Relaxed surfaces of Zr5Sn3O (P63/mcm)

Miller indices refer to the conventional cell with roughly a = 8.4 Å, c = 5.8 Å. A slab's termination, or an adsorbate's site, needn't be the most stable one. Unless it was free, the lattice is the bulk crystal's, which may come from another functional.

A (0001) slab with Sn3Zr3O2 beyond the crystal's formula (O5Sn12Zr18), relaxed in r2SCAN+rVV10:
35
Lattice="8.4236 0 0 -4.2118 7.295 0 0 0 26.4642" pbc="T T F"
O 0 0 8.101
Sn 4.996 0 8.799
Sn 1.714 2.968 8.799
Sn -2.498 4.327 8.799
Zr 1.837 0 9.108
Zr -0.919 1.591 9.108
Zr 3.293 5.704 9.108
Zr 4.212 2.432 10.183
Zr 0 4.863 10.183
O 0 0 10.574
Sn 3.435 0 11.742
Sn -1.718 2.975 11.742
Sn 2.494 4.32 11.742
Zr 6.472 0 11.859
Zr 0.976 1.69 11.859
Zr -3.236 5.605 11.859
O 0 0 13.232
Zr 4.212 2.432 13.232
Zr 0 4.863 13.232
Zr 1.951 0 14.605
Zr -0.976 1.69 14.605
Zr 3.236 5.605 14.605
Sn 4.989 0 14.722
Sn 1.718 2.975 14.722
Sn -2.494 4.32 14.722
O 0 0 15.89
Zr 4.212 2.432 16.282
Zr 0 4.863 16.282
Zr 6.586 0 17.356
Zr 0.919 1.591 17.356
Zr -3.293 5.704 17.356
Sn 3.428 0 17.665
Sn -1.714 2.968 17.665
Sn 2.498 4.327 17.665
O 0 0 18.363

A (0001) slab with Sn3ZrO beyond the crystal's formula (O8Sn24Zr36), relaxed in r2SCAN+rVV10:
68
Lattice="8.4236 0 0 0 14.59 0 0 0 26.4642" pbc="T T F"
O 8.401 0 8.124
O 4.219 7.295 8.285
Sn 4.993 0 8.762
Sn 1.703 2.933 8.783
Sn 1.703 11.657 8.783
Sn 5.91 4.334 8.857
Sn 0.824 7.295 8.879
Sn 5.91 10.256 8.857
Zr 1.817 0 9.119
Zr 7.488 1.588 9.121
Zr 3.276 5.656 9.115
Zr 6.099 7.295 9.124
Zr 3.276 8.934 9.115
Zr 7.488 13.002 9.121
Zr 4.198 2.388 10.194
Zr 0.013 4.821 10.186
Zr 0.013 9.769 10.186
Zr 4.198 12.202 10.194
O 8.421 0 10.612
Sn 2.517 4.338 11.742
Sn 7.623 7.295 11.731
Sn 2.517 10.252 11.742
Sn 3.413 0 11.776
Sn 6.705 2.952 11.758
Zr 5.196 5.599 11.845
Zr 2.252 7.295 11.839
Zr 5.196 8.991 11.845
Sn 6.705 11.638 11.758
Zr 6.465 0 11.871
Zr 0.979 1.7 11.87
Zr 0.979 12.89 11.87
O 4.208 7.295 13.092
Zr 4.205 2.432 13.242
Zr 0.007 4.863 13.222
Zr 0.007 9.727 13.222
Zr 4.205 12.158 13.242
O 0.004 0 13.372
Zr 1.96 0 14.625
Zr 7.44 1.696 14.619
Zr 3.233 5.595 14.594
Zr 6.171 7.295 14.594
Zr 3.233 8.995 14.594
Zr 7.44 12.894 14.619
Sn 5.013 0 14.733
Sn 1.695 2.957 14.723
Sn 5.93 4.343 14.706
Sn 0.799 7.295 14.689
Sn 5.93 10.247 14.706
Sn 1.695 11.633 14.723
O 4.214 7.295 15.852
Zr 4.199 2.474 16.278
Zr 0.013 4.907 16.27
Zr 0.013 9.683 16.27
Zr 4.199 12.116 16.278
Zr 6.536 0 17.34
Zr 0.936 1.639 17.349
Zr 5.147 5.707 17.343
Zr 2.395 7.295 17.345
Zr 5.147 8.883 17.343
Zr 0.936 12.951 17.349
Sn 3.388 0 17.586
Sn 6.725 2.961 17.607
Sn 6.725 11.629 17.607
Sn 2.509 4.362 17.681
Sn 7.642 7.295 17.702
Sn 2.509 10.228 17.681
O 8.416 0 18.179
O 4.235 7.295 18.34

A (0001) slab with Sn3Zr3 beyond the crystal's formula (O4Sn15Zr23), relaxed in r2SCAN+rVV10:
42
Lattice="8.4236 0 0 -4.2118 7.295 0 0 0 29.3302" pbc="T T F"
O 0 0 8.283
Sn 3.381 0 8.854
Sn -1.69 2.928 8.854
Sn 2.521 4.367 8.854
Zr 6.54 0 9.119
Zr 0.942 1.632 9.119
Zr -3.27 5.664 9.119
Zr 4.212 2.432 10.202
Zr 0 4.863 10.202
Sn 5.036 0 11.767
Sn 1.694 2.934 11.767
Sn -2.518 4.361 11.767
Zr 1.958 0 11.859
Zr -0.979 1.696 11.859
Zr 3.233 5.599 11.859
O 0 0 13.188
Zr 4.212 2.432 13.218
Zr 0 4.863 13.218
Sn 3.403 0 14.665
Zr 6.483 0 14.665
Zr 0.97 1.681 14.665
Sn -1.701 2.947 14.665
Sn 2.51 4.348 14.665
Zr -3.241 5.614 14.665
O 0 0 16.143
Zr 4.212 2.432 16.112
Zr 0 4.863 16.112
Zr 1.958 0 17.471
Zr -0.979 1.696 17.471
Zr 3.233 5.599 17.471
Sn 5.036 0 17.563
Sn 1.694 2.934 17.563
Sn -2.518 4.361 17.563
Zr 4.212 2.432 19.129
Zr 0 4.863 19.129
Zr 6.54 0 20.212
Zr 0.942 1.632 20.212
Zr -3.27 5.664 20.212
Sn 3.381 0 20.476
Sn -1.69 2.928 20.476
Sn 2.521 4.367 20.476
O 0 0 21.047
